Relaxed structures: F-43m BP(110) on P2/c ZnWO4(010)

3 cells of BP(110) on 2 of ZnWO4(010), with [001] along [100]; the film is strained by +3.2% and +2.0% in the plane and −0.7% along its normal. The learned potential PET-MAD placed the film on the substrate, for up to three pairs of terminations. DFT then relaxed up to 6 Å on each side of the interface, with the rest of the substrate held and the rest of the film rigid, and the same atoms of each slab alone.

The interface (42 B, 64 O, 42 P, 16 W and 16 Zn atoms), relaxed in r2SCAN+rVV10:
180
Lattice="4.661 0 0 0.0823 9.8163 0 0 0 57.6" pbc="T T F"
O 3.482 2.785 6.888
O 1.23 4.588 6.888
O 3.523 7.693 6.888
O 1.271 9.496 6.888
Zn 4.665 1.235 7.423
Zn 4.707 6.143 7.423
W 2.355 3.686 7.933
W 2.396 8.594 7.933
O 3.361 0.275 8.46
O 1.313 2.187 8.46
O 3.403 5.183 8.46
O 1.354 7.095 8.46
O 3.366 2.75 9.639
O 1.351 4.616 9.637
O 3.407 7.658 9.639
O 1.393 9.524 9.637
W 2.34 1.228 10.109
W 2.381 6.137 10.109
Zn 4.691 3.682 10.853
Zn 4.732 8.59 10.853
O 3.53 0.475 11.207
O 1.146 1.979 11.205
O 3.571 5.383 11.207
O 1.187 6.887 11.205
O 3.552 2.93 12.583
O 1.171 4.432 12.583
O 3.593 7.838 12.583
O 1.212 9.341 12.583
Zn 0.01 1.227 12.902
Zn 0.051 6.135 12.902
W 2.361 3.681 13.694
W 2.402 8.589 13.694
O 3.347 0.316 14.134
O 1.334 2.138 14.134
O 3.389 5.224 14.134
O 1.375 7.046 14.134
O 3.368 2.77 15.333
O 1.355 4.592 15.333
O 3.409 7.678 15.333
O 1.396 9.5 15.333
W 2.341 1.227 15.773
W 2.382 6.135 15.773
Zn 0.031 3.681 16.565
Zn 0.072 8.589 16.565
O 3.531 0.476 16.884
O 1.151 1.978 16.884
O 3.572 5.384 16.884
O 1.192 6.886 16.884
O 3.552 2.93 18.271
O 1.171 4.432 18.271
O 3.593 7.838 18.271
O 1.212 9.341 18.271
Zn 0.01 1.227 18.59
Zn 0.051 6.135 18.59
W 2.361 3.681 19.382
W 2.402 8.589 19.382
O 3.347 0.316 19.822
O 1.334 2.138 19.822
O 3.389 5.224 19.822
O 1.375 7.046 19.822
O 3.368 2.77 21.021
O 1.355 4.592 21.021
O 3.409 7.678 21.021
O 1.396 9.5 21.021
W 2.341 1.227 21.462
W 2.382 6.135 21.462
Zn 0.031 3.681 22.254
Zn 0.072 8.589 22.254
O 3.531 0.476 22.573
O 1.151 1.978 22.573
O 3.572 5.384 22.573
O 1.192 6.886 22.573
O 3.61 7.866 23.913
O 1.195 9.387 23.938
O 1.21 4.407 23.97
O 3.608 2.902 24.096
Zn 4.63 6.106 24.247
Zn 4.662 1.206 24.294
W 2.413 8.598 25.018
W 2.308 3.64 25.125
O 1.417 6.986 25.291
O 3.323 0.298 25.559
O 1.361 2.099 25.56
O 3.425 5.182 25.616
O 3.249 7.771 26.686
O 1.239 9.48 26.661
O 1.449 4.395 26.777
O 3.372 2.627 27.046
W 2.233 6.175 26.995
W 2.287 1.102 27.143
O 0.699 6.63 27.649
Zn 4.661 8.551 27.997
Zn 0.115 3.604 28.092
O 0.929 1.702 28.553
O 3.103 0.075 28.652
O 3.024 6.09 28.672
B 2.344 6.323 29.937
P 1.166 4.659 30.039
P 1.286 8.098 29.97
B 2.536 9.702 29.965
P 1.384 1.527 30.133
B 2.294 3.171 30.392
P 3.593 6.394 31.545
B 0.069 1.48 31.59
B 0.142 8.029 31.574
P 3.682 9.66 31.574
P 3.646 3.14 31.67
B 0.065 4.764 31.66
P 1.265 1.479 33.186
B 2.408 3.12 33.23
P 1.281 4.774 33.201
B 2.449 6.402 33.172
P 1.299 8.026 33.175
B 2.483 9.657 33.165
B 0.077 1.478 34.777
P 3.604 3.125 34.795
B 0.108 4.765 34.79
P 3.623 6.401 34.772
B 0.139 8.03 34.779
P 3.647 9.662 34.772
P 1.254 1.488 36.375
B 2.423 3.122 36.375
P 1.281 4.76 36.375
B 2.45 6.394 36.375
P 1.309 8.032 36.375
B 2.478 9.666 36.375
B 0.079 1.486 37.965
P 3.598 3.124 37.965
B 0.106 4.758 37.965
P 3.626 6.396 37.965
B 0.134 8.03 37.965
P 3.653 9.668 37.965
P 1.254 1.488 39.555
B 2.423 3.122 39.555
P 1.281 4.76 39.555
B 2.45 6.394 39.555
P 1.309 8.032 39.555
B 2.478 9.666 39.555
B 0.079 1.486 41.145
P 3.598 3.124 41.145
B 0.106 4.758 41.145
P 3.626 6.396 41.145
B 0.134 8.03 41.145
P 3.653 9.668 41.145
P 1.254 1.488 42.735
B 2.423 3.122 42.736
P 1.281 4.76 42.735
B 2.45 6.394 42.736
P 1.309 8.032 42.735
B 2.478 9.666 42.736
B 0.079 1.486 44.326
P 3.598 3.124 44.326
B 0.106 4.758 44.326
P 3.626 6.396 44.326
B 0.134 8.03 44.326
P 3.653 9.668 44.326
P 1.254 1.488 45.916
B 2.423 3.122 45.916
P 1.281 4.76 45.916
B 2.45 6.394 45.916
P 1.309 8.032 45.916
B 2.478 9.666 45.916
B 0.074 1.485 47.502
P 3.595 3.124 47.505
B 0.101 4.757 47.502
P 3.623 6.396 47.505
B 0.129 8.029 47.502
P 3.65 9.668 47.505
P 1.304 1.489 49.1
B 2.43 3.119 49.109
P 1.331 4.761 49.1
B 2.457 6.391 49.109
P 1.359 8.033 49.1
B 2.485 9.664 49.109
B 4.522 1.491 50.325
B 4.549 4.763 50.325
B 4.576 8.035 50.325
P 3.594 3.13 50.769
P 3.622 6.402 50.769
P 3.649 9.674 50.769

The strained slab of F-43m BP(110) alone (42 B and 42 P atoms), relaxed in r2SCAN+rVV10:
84
Lattice="4.661 0 0 0.0823 9.8163 0 0 0 34.56" pbc="T T F"
P 1.231 1.49 6.863
P 1.26 4.763 6.865
P 1.286 8.035 6.864
B 2.181 3.122 7.311
B 2.209 6.395 7.31
B 2.236 9.667 7.31
B 0.069 1.48 8.523
P 3.636 3.12 8.52
B 0.097 4.753 8.524
P 3.663 6.393 8.521
B 0.124 8.025 8.523
P 3.689 9.665 8.52
P 1.242 1.483 10.114
B 2.406 3.116 10.121
P 1.269 4.755 10.114
B 2.433 6.389 10.122
P 1.296 8.027 10.114
B 2.46 9.661 10.122
B 0.072 1.481 11.71
P 3.589 3.119 11.709
B 0.099 4.753 11.711
P 3.617 6.391 11.709
B 0.127 8.025 11.711
P 3.644 9.663 11.709
P 1.242 1.483 13.304
B 2.411 3.117 13.304
P 1.269 4.755 13.304
B 2.438 6.389 13.304
P 1.296 8.027 13.304
B 2.466 9.661 13.304
B 0.066 1.481 14.894
P 3.586 3.119 14.894
B 0.094 4.753 14.894
P 3.613 6.391 14.894
B 0.121 8.025 14.894
P 3.641 9.663 14.894
P 1.242 1.483 16.484
B 2.411 3.117 16.484
P 1.269 4.755 16.484
B 2.438 6.389 16.484
P 1.296 8.027 16.484
B 2.466 9.661 16.484
B 0.066 1.481 18.075
P 3.586 3.119 18.074
B 0.094 4.753 18.075
P 3.613 6.391 18.074
B 0.121 8.025 18.075
P 3.641 9.663 18.074
P 1.242 1.483 19.664
B 2.411 3.117 19.665
P 1.269 4.755 19.664
B 2.438 6.389 19.665
P 1.296 8.027 19.664
B 2.466 9.661 19.665
B 0.066 1.481 21.255
P 3.586 3.119 21.255
B 0.094 4.753 21.255
P 3.613 6.391 21.255
B 0.121 8.025 21.255
P 3.641 9.663 21.255
P 1.242 1.483 22.845
B 2.411 3.117 22.845
P 1.269 4.755 22.845
B 2.438 6.389 22.845
P 1.296 8.027 22.845
B 2.466 9.661 22.845
B 0.062 1.48 24.431
P 3.583 3.119 24.434
B 0.089 4.752 24.431
P 3.61 6.391 24.434
B 0.116 8.024 24.431
P 3.638 9.663 24.434
P 1.291 1.484 26.029
B 2.418 3.114 26.038
P 1.319 4.756 26.029
B 2.445 6.386 26.038
P 1.346 8.028 26.029
B 2.473 9.658 26.038
B 4.509 1.486 27.254
B 4.537 4.758 27.254
B 4.564 8.03 27.254
P 3.582 3.125 27.698
P 3.609 6.397 27.698
P 3.637 9.669 27.698
